Relaxed structures: P31c Si3N4(10-10) on R-3m KErS2(10-14)

3 cells of Si3N4(10-10) on 4 of KErS2(10-14), with [1-210] along [1-210]; the film is strained by +2.8% and +2.1% in the plane and −1.5% along its normal. The learned potential PET-MAD placed the film on the substrate, for up to three pairs of terminations. DFT then relaxed up to 6 Å on each side of the interface, with the rest of the substrate held and the rest of the film rigid, and the same atoms of each slab alone.

The strained slab of P31c Si3N4(10-10) alone (144 N and 108 Si atoms), relaxed in r2SCAN+rVV10:
252
Lattice="7.9591 0 0 0 17.1939 0 0 0 33.6" pbc="T T F"
N 7.926 8.056 6.743
N 7.896 1.585 6.801
N 7.87 12.966 6.831
N 5.389 3.104 6.944
N 2.825 8.354 6.943
N 5.377 14.514 6.908
N 2.579 2.732 7.182
N 2.548 14.174 7.194
Si 1.43 7.728 7.443
N 5.44 9.719 7.396
Si 1.397 1.716 7.528
Si 6.784 2.535 7.484
Si 1.378 13.142 7.543
Si 6.763 13.954 7.482
Si 6.863 8.863 7.647
Si 4.053 2.879 7.886
Si 4.053 14.237 7.866
Si 4.029 8.746 7.981
Si 5.014 11.133 8.652
N 4.178 12.664 8.895
N 4.153 1.365 9.049
N 4.079 4.278 9.047
Si 4.977 5.701 8.999
N 1.344 6.818 8.956
N 4.18 7.166 9.034
N 4.106 15.662 9.044
Si 4.971 17.103 8.993
N 1.371 0.882 9.064
N 1.36 12.294 9.071
N 7.077 2.637 9.237
N 3.822 9.979 9.156
N 7.075 14.077 9.231
N 7.01 8.421 9.309
N 6.599 5.542 9.463
N 6.558 11.205 9.516
N 6.584 16.969 9.496
Si 7.748 1.1 9.747
Si 7.733 6.898 9.73
Si 7.722 12.53 9.746
Si 2.81 12.531 10.027
Si 2.751 1.132 10.097
Si 2.732 6.92 10.072
Si 6.721 3.931 10.314
Si 6.725 15.363 10.32
Si 6.689 9.71 10.414
Si 3.682 3.991 10.708
Si 3.698 15.412 10.706
Si 3.644 9.728 10.801
N 2.572 14.096 10.914
N 2.546 2.682 10.95
N 2.531 8.392 11.007
N 3.042 5.571 11.213
N 3.069 17.002 11.238
N 5.312 3.739 11.331
N 3.043 11.291 11.276
N 5.323 15.165 11.345
N 0.154 1.303 11.438
N 0.157 7.028 11.415
N 5.282 9.427 11.367
N 0.142 12.765 11.437
N 0.053 4.164 11.466
N 0.043 9.89 11.521
N 0.069 15.614 11.465
Si 1.034 2.765 11.839
Si 1.061 14.209 11.818
Si 1.022 8.497 11.859
Si 0.005 5.631 12.43
Si 0.009 11.382 12.447
Si 0.009 17.082 12.43
Si 5.554 4.018 13.03
Si 3.015 5.665 12.988
Si 5.554 9.749 13.03
Si 3.015 11.396 12.988
Si 5.554 15.48 13.03
Si 3.015 17.127 12.988
N 6.389 5.57 13.232
N 6.389 11.301 13.232
N 6.389 17.033 13.232
N 1.363 2.797 13.539
N 3.865 4.209 13.514
N 1.358 5.666 13.532
N 1.363 8.528 13.539
N 3.865 9.94 13.514
N 1.358 11.397 13.532
N 1.363 14.26 13.539
N 3.865 15.671 13.514
N 1.358 17.128 13.532
N 3.866 1.345 13.553
N 3.866 7.076 13.553
N 3.866 12.808 13.553
N 6.391 2.7 13.843
N 6.391 8.431 13.843
N 6.391 14.162 13.843
Si 5.55 1.152 14.049
Si 5.55 6.884 14.049
Si 5.55 12.615 14.049
Si 3.017 2.799 14.09
Si 3.017 8.53 14.09
Si 3.017 14.261 14.09
Si 0.007 2.793 14.639
Si 0.007 8.524 14.639
Si 0.007 14.255 14.639
Si 1.024 5.663 15.232
Si 1.024 11.394 15.232
Si 1.024 17.126 15.232
N 0.052 1.33 15.605
N 0.125 4.212 15.624
N 0.052 7.061 15.605
N 0.125 9.943 15.624
N 0.052 12.793 15.605
N 0.125 15.674 15.624
N 5.319 0.824 15.737
N 5.319 6.555 15.737
N 5.319 12.286 15.737
N 3.075 2.676 15.827
N 3.075 8.407 15.827
N 3.075 14.138 15.827
N 2.535 5.557 16.125
N 2.535 11.289 16.125
N 2.535 17.02 16.125
Si 3.71 1.125 16.366
Si 3.71 6.856 16.366
Si 3.71 12.588 16.366
Si 6.707 1.119 16.753
Si 6.707 6.85 16.753
Si 6.707 12.581 16.753
Si 2.722 3.989 16.929
Si 2.722 9.721 16.929
Si 2.722 15.452 16.929
Si 7.691 3.991 17.309
Si 7.691 9.722 17.309
Si 7.691 15.454 17.309
N 6.517 2.69 17.552
N 6.517 8.422 17.552
N 6.517 14.153 17.552
N 1.337 3.689 17.949
N 7.058 5.539 17.859
N 1.337 9.42 17.949
N 7.058 11.27 17.859
N 1.337 15.151 17.949
N 7.058 17.002 17.859
N 4.11 1.343 18.05
N 4.11 7.074 18.05
N 4.11 12.806 18.05
N 4.033 4.191 18.072
N 4.033 9.922 18.072
N 4.033 15.653 18.072
Si 5.006 2.795 18.446
Si 5.006 8.527 18.446
Si 5.006 14.258 18.446
Si 3.983 5.656 19.036
Si 3.983 11.387 19.036
Si 3.983 17.118 19.036
Si 1.574 4.018 19.637
Si 6.995 5.665 19.594
Si 1.574 9.749 19.637
Si 6.995 11.396 19.594
Si 1.574 15.48 19.637
Si 6.995 17.127 19.594
N 2.41 5.57 19.838
N 2.41 11.301 19.838
N 2.41 17.033 19.838
N 5.343 2.797 20.145
N 7.845 4.209 20.121
N 5.338 5.666 20.139
N 5.343 8.528 20.145
N 7.845 9.94 20.121
N 5.338 11.397 20.139
N 5.343 14.26 20.145
N 7.845 15.671 20.121
N 5.338 17.128 20.139
N 7.845 1.345 20.16
N 7.845 7.076 20.16
N 7.845 12.808 20.16
N 2.411 2.7 20.45
N 2.411 8.431 20.45
N 2.411 14.162 20.45
Si 1.571 1.152 20.656
Si 6.997 2.799 20.696
Si 1.571 6.884 20.656
Si 6.997 8.53 20.696
Si 1.571 12.615 20.656
Si 6.997 14.261 20.696
Si 3.986 2.793 21.246
Si 3.986 8.524 21.246
Si 3.986 14.255 21.246
Si 5.008 5.659 21.826
Si 5.008 11.39 21.826
Si 5.008 17.121 21.826
N 4.034 1.32 22.208
N 4.129 4.194 22.241
N 4.034 7.051 22.208
N 4.129 9.925 22.241
N 4.034 12.782 22.208
N 4.129 15.656 22.241
N 1.329 0.843 22.344
N 1.329 6.574 22.344
N 1.329 12.305 22.344
N 7.045 2.696 22.441
N 7.045 8.427 22.441
N 7.045 14.158 22.441
N 6.514 5.562 22.715
N 6.514 11.293 22.715
N 6.514 17.025 22.715
Si 7.661 1.12 22.96
Si 7.661 6.851 22.96
Si 7.661 12.583 22.96
Si 2.743 1.073 23.347
Si 2.743 6.804 23.347
Si 2.743 12.535 23.347
Si 6.715 4.031 23.569
Si 6.715 9.762 23.569
Si 6.715 15.493 23.569
Si 3.769 3.996 23.928
Si 3.769 9.727 23.928
Si 3.769 15.459 23.928
N 2.59 2.673 24.166
N 2.59 8.404 24.166
N 2.59 14.136 24.166
N 3.103 5.524 24.436
N 3.103 11.255 24.436
N 3.103 16.986 24.436
N 0.093 1.407 24.622
Si 0.983 2.835 24.64
N 5.348 3.754 24.606
N 0.165 4.277 24.602
N 0.093 7.138 24.622
Si 0.983 8.566 24.64
N 5.348 9.485 24.606
N 0.165 10.008 24.602
N 0.093 12.869 24.622
Si 0.983 14.298 24.64
N 5.348 15.216 24.606
N 0.165 15.739 24.602
Si 0.068 0.039 25.8
Si 0.068 5.77 25.8
Si 0.068 11.501 25.8
Si 5.375 4.579 26.157
Si 2.809 5.422 26.187
Si 5.375 10.31 26.157
Si 2.809 11.154 26.187
Si 5.375 16.042 26.157
Si 2.809 16.885 26.187
N 6.548 5.609 26.49
N 6.548 11.341 26.49
N 6.548 17.072 26.49
N 1.408 0.23 26.739
N 1.408 5.962 26.739
N 1.408 11.693 26.739
N 3.901 4.433 26.86
N 3.901 10.165 26.86
N 3.901 15.896 26.86
